Relaxed surfaces of GaPd2Pt3 (C2/m)

Miller indices refer to the conventional cell with roughly a = 4.8 Å, b = 8.3 Å, c = 9.2 Å, beta = 100.0°. A slab's termination, or an adsorbate's site, needn't be the most stable one. Unless it was free, the lattice is the bulk crystal's, which may come from another functional.

A (001) slab (4 Ga, 8 Pd and 12 Pt atoms), relaxed in r2SCAN:
24
Lattice="4.7136 0 0 2.3568 4.1998 0 0 0 30.0572" pbc="T T F"
Pt 0.608 0 7.138
Pt 2.971 1.397 7.182
Pt 5.328 2.802 7.182
Ga 3.729 0 9.247
Pd 1.335 1.332 9.473
Pd 3.692 2.868 9.473
Pd 4.154 1.328 11.564
Pd 1.797 2.871 11.564
Ga 1.782 0 11.717
Pt 2.559 1.398 13.836
Pt 4.916 2.802 13.836
Pt 0.216 0 13.861
Pt 3.323 0 16.196
Pt 0.981 1.398 16.222
Pt 3.337 2.802 16.222
Ga 1.758 0 18.34
Pd 4.1 1.328 18.493
Pd 1.743 2.871 18.493
Pd 2.205 1.332 20.584
Pd 4.561 2.868 20.584
Ga 4.525 0 20.81
Pt 2.931 0 22.919
Pt 5.282 1.397 22.875
Pt 2.925 2.802 22.875

A (001) slab with Pd4Pt2 beyond the crystal's formula (2 Ga, 8 Pd and 8 Pt atoms), relaxed in r2SCAN:
18
Lattice="4.7136 0 0 2.3568 4.1998 0 0 0 25.79" pbc="T T F"
Pt 3.373 0 7.33
Pd 1.044 1.384 7.257
Pd 3.401 2.815 7.257
Ga 1.817 0 9.451
Pd 4.199 1.397 9.505
Pd 1.842 2.803 9.505
Pt 0.236 0 11.74
Pt 2.568 1.384 11.72
Pt 4.925 2.816 11.72
Pt 3.304 0 14.05
Pt 0.971 1.384 14.07
Pt 3.328 2.816 14.07
Ga 1.722 0 16.339
Pd 4.054 1.397 16.285
Pd 1.697 2.803 16.285
Pt 0.167 0 18.46
Pd 2.495 1.384 18.533
Pd 4.852 2.815 18.533

A (001) slab with Pd6 beyond the crystal's formula (2 Ga, 10 Pd and 6 Pt atoms), relaxed in r2SCAN:
18
Lattice="4.7136 0 0 2.3568 4.1998 0 0 0 25.79" pbc="T T F"
Pd 3.449 0 7.269
Pd 1.117 1.378 7.306
Pd 3.474 2.822 7.306
Ga 1.836 0 9.442
Pd 4.182 1.381 9.504
Pd 1.825 2.819 9.504
Pt 0.23 0 11.734
Pt 2.56 1.385 11.722
Pt 4.917 2.815 11.722
Pt 3.31 0 14.056
Pt 0.98 1.385 14.068
Pt 3.336 2.815 14.068
Ga 1.703 0 16.348
Pd 4.071 1.381 16.286
Pd 1.715 2.819 16.286
Pd 0.09 0 18.521
Pd 2.423 1.378 18.484
Pd 4.779 2.822 18.484

A (001) slab (4 Ga, 8 Pd and 12 Pt atoms), relaxed in r2SCAN:
24
Lattice="4.7136 0 0 2.3568 4.1998 0 0 0 30.2903" pbc="T T F"
Pd 1.407 1.38 7.158
Pd 3.763 2.819 7.158
Ga 3.764 0 7.3
Pt 2.181 0 9.443
Pt 4.519 1.396 9.439
Pt 2.162 2.804 9.439
Pt 0.568 0 11.782
Pt 2.936 1.394 11.817
Pt 5.293 2.806 11.817
Ga 3.71 0 13.919
Pd 1.329 1.33 14.09
Pd 3.686 2.87 14.09
Pd 4.173 1.33 16.2
Pd 1.816 2.87 16.2
Ga 1.792 0 16.371
Pt 0.221 0 18.508
Pt 2.566 1.394 18.473
Pt 4.923 2.806 18.473
Pt 3.321 0 20.848
Pt 0.983 1.396 20.851
Pt 3.34 2.804 20.851
Ga 1.738 0 22.99
Pd 4.095 1.38 23.132
Pd 1.739 2.819 23.132

A (001) slab with GaPd4Pt beyond the crystal's formula (4 Ga, 10 Pd and 10 Pt atoms), relaxed in r2SCAN:
24
Lattice="4.7136 0 0 2.3568 4.1998 0 0 0 30.0572" pbc="T T F"
Pd 0.674 0 7.101
Pt 3.035 1.393 7.221
Pt 5.392 2.807 7.221
Ga 3.758 0 9.255
Pd 1.338 1.325 9.468
Pd 3.695 2.875 9.468
Pd 4.15 1.328 11.561
Pd 1.793 2.872 11.561
Ga 1.782 0 11.72
Pt 2.558 1.399 13.836
Pt 4.915 2.801 13.836
Pt 0.215 0 13.86
Pt 3.325 0 16.198
Pt 0.981 1.399 16.221
Pt 3.338 2.801 16.221
Ga 1.758 0 18.337
Pd 4.103 1.328 18.496
Pd 1.747 2.872 18.496
Pd 2.201 1.325 20.589
Pd 4.558 2.875 20.589
Ga 4.495 0 20.803
Pt 5.218 1.393 22.836
Pt 2.861 2.807 22.836
Pd 2.865 0 22.956

A (001) slab with Ga2Pd8Pt2 beyond the crystal's formula (6 Ga, 16 Pd and 14 Pt atoms), relaxed in r2SCAN:
36
Lattice="4.8159 0 0 0.2024 8.2211 0 0 0 25.79" pbc="T T F"
Ga 4.203 0.996 7.209
Pd 1.874 7.912 7.182
Pd 2.007 2.401 7.301
Pd 4.351 3.687 7.336
Pt 1.913 5.186 7.329
Pd 4.329 6.568 7.252
Pd 0.804 1.151 9.389
Ga 1.086 6.629 9.449
Pd 3.452 8.086 9.403
Pd 1.102 3.873 9.525
Pd 3.524 5.275 9.499
Ga 3.382 2.588 9.584
Pt 2.532 1.198 11.707
Pt 0.169 2.541 11.732
Pt 0.256 5.316 11.723
Pt 2.653 6.685 11.695
Pt 0.281 8.027 11.677
Pt 2.646 3.93 11.756
Pt 1.798 5.315 14.034
Pt 4.162 1.218 14.113
Pt 1.791 2.56 14.095
Pt 4.188 3.929 14.067
Pt 4.275 6.704 14.058
Pt 1.912 8.047 14.083
Ga 1.062 6.657 16.206
Ga 3.358 2.616 16.341
Pd 0.92 3.97 16.291
Pd 3.342 5.372 16.265
Pd 0.991 1.159 16.387
Pd 3.64 8.094 16.401
Pd 0.115 2.677 18.538
Pt 2.531 4.059 18.461
Pd 4.909 5.558 18.454
Pd 2.437 6.844 18.489
Ga 0.039 0.028 18.581
Pd 2.57 1.333 18.608
